Relaxed structures: P212121 BaSiO3(001) on P41212 TeO2(100)

4 cells of BaSiO3(001) on 3 of TeO2(100), with [100] along [010]; the film is strained by +4.5% and +2.2% in the plane and −2.2% along its normal. The learned potential PET-MAD placed the film on the substrate, for up to three pairs of terminations. DFT then relaxed up to 6 Å on each side of the interface, with the rest of the substrate held and the rest of the film rigid, and the same atoms of each slab alone.

The interface (24 Ba, 168 O, 24 Si and 48 Te atoms), relaxed in r2SCAN+rVV10:
264
Lattice="4.7759 0 0 0 22.8002 0 0 0 50.4" pbc="T T F"
Te 4.676 7.51 6.894
Te 4.676 15.11 6.894
Te 4.676 22.71 6.894
O 3.181 6.397 7.07
O 3.181 13.997 7.07
O 3.181 21.597 7.07
O 4.06 1.507 7.632
O 4.06 9.107 7.632
O 4.06 16.707 7.632
O 1.652 4.142 7.865
O 1.652 11.742 7.865
O 1.652 19.342 7.865
O 0.884 6.99 8.453
O 0.884 14.59 8.453
O 0.884 22.19 8.453
Te 2.242 5.553 8.851
Te 2.242 13.153 8.851
Te 2.242 20.753 8.851
Te 2.477 2.028 9.104
Te 2.477 9.628 9.104
Te 2.477 17.228 9.104
O 3.623 3.411 9.687
O 3.623 11.011 9.687
O 3.623 18.611 9.687
O 3.119 0.584 10.193
O 3.119 8.184 10.193
O 3.119 15.784 10.193
O 0.723 5.252 10.286
O 0.723 12.852 10.286
O 0.723 20.452 10.286
O 1.242 2.409 10.749
O 1.242 10.009 10.749
O 1.242 17.609 10.749
Te 0.116 3.823 11.353
Te 0.116 11.423 11.353
Te 0.116 19.023 11.353
Te 4.643 0.014 11.515
Te 4.643 7.615 11.515
Te 4.643 15.215 11.515
O 3.517 6.19 12.064
O 3.517 13.791 12.064
O 3.517 21.391 12.064
O 1.731 4.289 12.614
O 1.731 11.889 12.614
O 1.731 19.489 12.614
O 4.119 1.411 12.691
O 4.119 9.011 12.691
O 4.119 16.611 12.691
O 1.155 7.111 13.19
O 1.155 14.711 13.19
O 1.155 22.311 13.19
Te 2.279 5.7 13.738
Te 2.279 13.3 13.738
Te 2.279 20.9 13.738
Te 2.497 1.9 13.956
Te 2.497 9.5 13.956
Te 2.497 17.1 13.956
O 3.62 3.311 14.503
O 3.62 10.911 14.503
O 3.62 18.511 14.503
O 0.656 5.211 15.002
O 0.656 12.811 15.002
O 0.656 20.411 15.002
O 3.044 0.489 15.079
O 3.044 8.089 15.079
O 3.044 15.689 15.079
O 1.233 2.389 15.578
O 1.233 9.989 15.578
O 1.233 17.589 15.578
Te 0.109 3.8 16.126
Te 0.109 11.4 16.126
Te 0.109 19 16.126
Te 4.667 0 16.344
Te 4.667 7.6 16.344
Te 4.667 15.2 16.344
O 3.543 6.189 16.891
O 3.543 13.789 16.891
O 3.543 21.389 16.891
O 1.731 4.289 17.39
O 1.731 11.889 17.39
O 1.731 19.489 17.39
O 4.119 1.411 17.467
O 4.119 9.011 17.467
O 4.119 16.611 17.467
O 1.155 7.111 17.966
O 1.155 14.711 17.966
O 1.155 22.311 17.966
Te 2.279 5.7 18.513
Te 2.279 13.3 18.513
Te 2.279 20.9 18.513
Te 2.497 1.9 18.732
Te 2.497 9.5 18.732
Te 2.497 17.1 18.732
O 3.62 3.311 19.279
O 3.62 10.911 19.279
O 3.62 18.511 19.279
O 0.656 5.211 19.778
O 0.656 12.811 19.778
O 0.656 20.411 19.778
O 3.044 0.489 19.855
O 3.044 8.089 19.855
O 3.044 15.689 19.855
O 1.252 2.4 20.405
O 1.272 10.026 20.379
O 1.213 17.551 20.397
Te 0.134 3.826 20.949
Te 0.077 11.392 20.905
Te 0.153 19.015 20.934
Te 4.735 7.609 21.032
Te 4.663 0.047 21.125
Te 4.618 15.158 21.161
O 3.733 6.172 21.729
O 3.516 13.736 21.706
O 3.647 21.378 21.728
O 4.158 9.021 22.144
O 1.816 19.537 22.131
O 1.744 4.422 22.172
O 4.037 1.406 22.275
O 1.589 11.954 22.287
O 3.884 16.489 22.32
O 1.417 7.335 22.523
O 1.295 22.491 22.663
O 1.132 14.794 22.813
Te 2.298 5.852 23.275
Te 2.229 20.993 23.274
Te 2.208 13.348 23.361
Te 2.627 9.475 23.453
Te 2.716 2.072 23.674
O 3.87 10.943 23.783
O 4.069 3.405 23.911
Te 2.893 16.951 23.96
O 0.489 20.489 24.296
O 0.539 5.733 24.409
O 4.62 17.719 24.472
O 3.245 8.218 24.648
O 0.753 12.899 24.903
O 3.148 0.906 25.002
O 2.995 15.481 25.024
O 1.541 10.174 25.25
O 1.738 3.432 25.498
Te 0.124 4.351 25.608
Te 0.06 11.258 25.554
O 2.149 18.744 25.677
Te 0.333 19.172 25.658
O 0.66 5.81 27.116
Ba 2.884 7.966 27.187
Ba 2.759 13.988 27.336
O 0.911 11.848 27.427
Ba 2.78 1.782 27.45
O 0.317 17.73 27.64
O 0.441 0.511 27.662
O 0.456 9.167 27.929
O 0.394 14.955 28.039
Ba 2.869 19.319 28.239
O 0.48 20.582 28.342
O 0.792 3.52 28.523
Si 0.964 10.588 28.461
Si 0.669 16.452 28.536
Si 0.985 5.103 28.56
Si 0.759 22.141 28.669
O 2.535 5.59 28.863
O 2.552 10.389 28.868
O 2.312 16.483 28.918
O 2.413 22.187 29.021
O 0.139 5.798 29.809
O 0.164 11.018 29.844
O 4.708 16.629 30.019
Si 3.293 11.183 30.135
O 2.948 12.755 30.091
O 0.028 22.431 30.143
Si 3.321 5.704 30.333
Si 3.085 16.759 30.385
Si 3.168 22.509 30.479
O 2.816 18.296 30.781
O 2.842 1.179 30.997
O 2.995 7.115 31.021
Ba 0.6 13.958 31.002
Ba 0.522 2.656 31.095
Ba 0.663 8.409 31.164
O 3.077 4.425 31.27
Ba 0.534 19.83 31.26
O 2.978 10.343 31.456
O 2.744 15.638 31.468
O 2.867 21.288 31.486
O 0.456 1.546 33.431
O 0.456 7.246 33.431
O 0.456 12.946 33.431
O 0.456 18.646 33.431
Ba 2.749 5.521 33.774
Ba 2.749 11.221 33.774
Ba 2.749 16.921 33.774
Ba 2.749 22.621 33.774
O 0.441 4.144 34.299
O 0.441 9.844 34.299
O 0.441 15.544 34.299
O 0.441 21.244 34.299
Si 0.133 2.597 34.594
Si 0.133 8.297 34.594
Si 0.133 13.997 34.594
Si 0.133 19.697 34.594
O 3.275 2.497 34.956
O 3.275 8.197 34.956
O 3.275 13.897 34.956
O 3.275 19.597 34.956
O 0.888 2.162 36.017
O 0.888 7.862 36.017
O 0.888 13.562 36.017
O 0.888 19.262 36.017
Si 2.522 2.059 36.38
Si 2.522 7.76 36.38
Si 2.522 13.46 36.38
Si 2.522 19.16 36.38
O 2.829 0.512 36.674
O 2.829 6.212 36.674
O 2.829 11.912 36.674
O 2.829 17.613 36.674
Ba 0.361 4.837 37.198
Ba 0.361 10.537 37.198
Ba 0.361 16.237 37.198
Ba 0.361 21.937 37.198
O 2.844 3.109 37.543
O 2.844 8.809 37.543
O 2.844 14.509 37.543
O 2.844 20.209 37.543
O 0.436 0.239 39.507
O 0.436 5.939 39.507
O 0.436 11.639 39.507
O 0.436 17.339 39.507
Ba 3.006 1.981 39.878
Ba 3.006 7.681 39.878
Ba 3.006 13.382 39.878
Ba 3.006 19.081 39.878
O 0.554 3.35 40.493
O 0.554 9.05 40.493
O 0.554 14.751 40.493
O 0.554 20.451 40.493
Si 0.815 4.936 40.695
Si 0.815 10.636 40.695
Si 0.815 16.336 40.695
Si 0.815 22.036 40.695
O 2.444 5.123 40.997
O 2.444 10.823 40.997
O 2.444 16.523 40.997
O 2.444 22.223 40.997
O 0.055 5.378 42.11
O 0.055 11.078 42.11
O 0.055 16.778 42.11
O 0.055 22.478 42.11
Si 3.182 5.426 42.49
Si 3.182 11.126 42.49
Si 3.182 16.826 42.49
Si 3.182 22.526 42.49
O 2.89 1.275 42.81
O 2.89 6.975 42.81
O 2.89 12.675 42.81
O 2.89 18.375 42.81
Ba 0.615 2.708 43.203
Ba 0.615 8.408 43.203
Ba 0.615 14.108 43.203
Ba 0.615 19.808 43.203
O 2.865 4.216 43.47
O 2.865 9.916 43.47
O 2.865 15.616 43.47
O 2.865 21.316 43.47

The strained slab of P212121 BaSiO3(001) alone (24 Ba, 72 O and 24 Si atoms), relaxed in r2SCAN+rVV10:
120
Lattice="4.7759 0 0 0 22.8002 0 0 0 30.24" pbc="T T F"
O 0.508 0.432 7.126
O 0.506 6.13 7.123
O 0.505 11.829 7.122
O 0.507 17.53 7.123
Ba 3.012 1.971 7.429
Ba 3.014 7.671 7.428
Ba 3.014 13.371 7.426
Ba 3.011 19.072 7.425
O 0.532 3.381 7.82
O 0.531 9.081 7.818
O 0.531 14.78 7.814
O 0.531 20.481 7.811
Si 0.822 4.936 8.123
Si 0.822 10.635 8.121
Si 0.822 16.334 8.12
Si 0.822 22.034 8.121
O 2.474 4.99 8.498
O 2.473 10.689 8.498
O 2.474 16.386 8.497
O 2.474 22.085 8.498
O 0.087 5.253 9.61
O 0.086 10.951 9.609
O 0.086 16.649 9.608
O 0.086 22.346 9.609
Si 3.233 5.431 9.915
Si 3.232 11.132 9.913
Si 3.232 16.83 9.913
Si 3.232 22.528 9.914
O 2.965 1.311 10.122
O 2.964 7.014 10.126
O 2.965 12.714 10.123
O 2.965 18.413 10.12
Ba 0.642 2.695 10.741
Ba 0.642 8.396 10.741
Ba 0.643 14.095 10.741
Ba 0.643 19.793 10.74
O 2.861 4.413 11.095
O 2.86 10.115 11.095
O 2.86 15.815 11.096
O 2.86 21.512 11.096
O 0.485 1.552 13.065
O 0.485 7.252 13.065
O 0.485 12.952 13.065
O 0.485 18.652 13.065
Ba 2.778 5.527 13.408
Ba 2.778 11.227 13.408
Ba 2.778 16.927 13.408
Ba 2.778 22.627 13.408
O 0.47 4.151 13.932
O 0.47 9.851 13.932
O 0.47 15.551 13.932
O 0.47 21.251 13.932
Si 0.162 2.603 14.227
Si 0.162 8.303 14.227
Si 0.162 14.003 14.227
Si 0.162 19.703 14.227
O 3.304 2.503 14.59
O 3.304 8.203 14.59
O 3.304 13.903 14.59
O 3.304 19.603 14.59
O 0.917 2.168 15.651
O 0.917 7.868 15.651
O 0.917 13.568 15.651
O 0.917 19.268 15.651
Si 2.551 2.066 16.014
Si 2.551 7.766 16.014
Si 2.551 13.466 16.014
Si 2.551 19.166 16.014
O 2.858 0.519 16.307
O 2.858 6.219 16.307
O 2.858 11.919 16.307
O 2.858 17.619 16.307
Ba 0.39 4.843 16.832
Ba 0.39 10.543 16.832
Ba 0.39 16.243 16.832
Ba 0.39 21.943 16.832
O 2.873 3.115 17.177
O 2.873 8.816 17.177
O 2.873 14.516 17.177
O 2.873 20.216 17.177
O 0.465 0.245 19.14
O 0.465 5.945 19.14
O 0.465 11.645 19.14
O 0.465 17.345 19.14
Ba 3.035 1.988 19.511
Ba 3.035 7.688 19.511
Ba 3.035 13.388 19.511
Ba 3.035 19.088 19.511
O 0.583 3.357 20.127
O 0.583 9.057 20.127
O 0.583 14.757 20.127
O 0.583 20.457 20.127
Si 0.844 4.942 20.328
Si 0.844 10.642 20.328
Si 0.844 16.342 20.328
Si 0.844 22.042 20.328
O 2.473 5.129 20.63
O 2.473 10.829 20.63
O 2.473 16.529 20.63
O 2.473 22.229 20.63
O 0.084 5.384 21.744
O 0.084 11.084 21.744
O 0.084 16.784 21.744
O 0.084 22.484 21.744
Si 3.211 5.432 22.124
Si 3.211 11.132 22.124
Si 3.211 16.832 22.124
Si 3.211 22.532 22.124
O 2.919 1.281 22.444
O 2.919 6.981 22.444
O 2.919 12.681 22.444
O 2.919 18.381 22.444
Ba 0.644 2.715 22.837
Ba 0.644 8.415 22.837
Ba 0.644 14.115 22.837
Ba 0.644 19.815 22.837
O 2.894 4.223 23.103
O 2.894 9.922 23.103
O 2.894 15.623 23.103
O 2.894 21.323 23.103
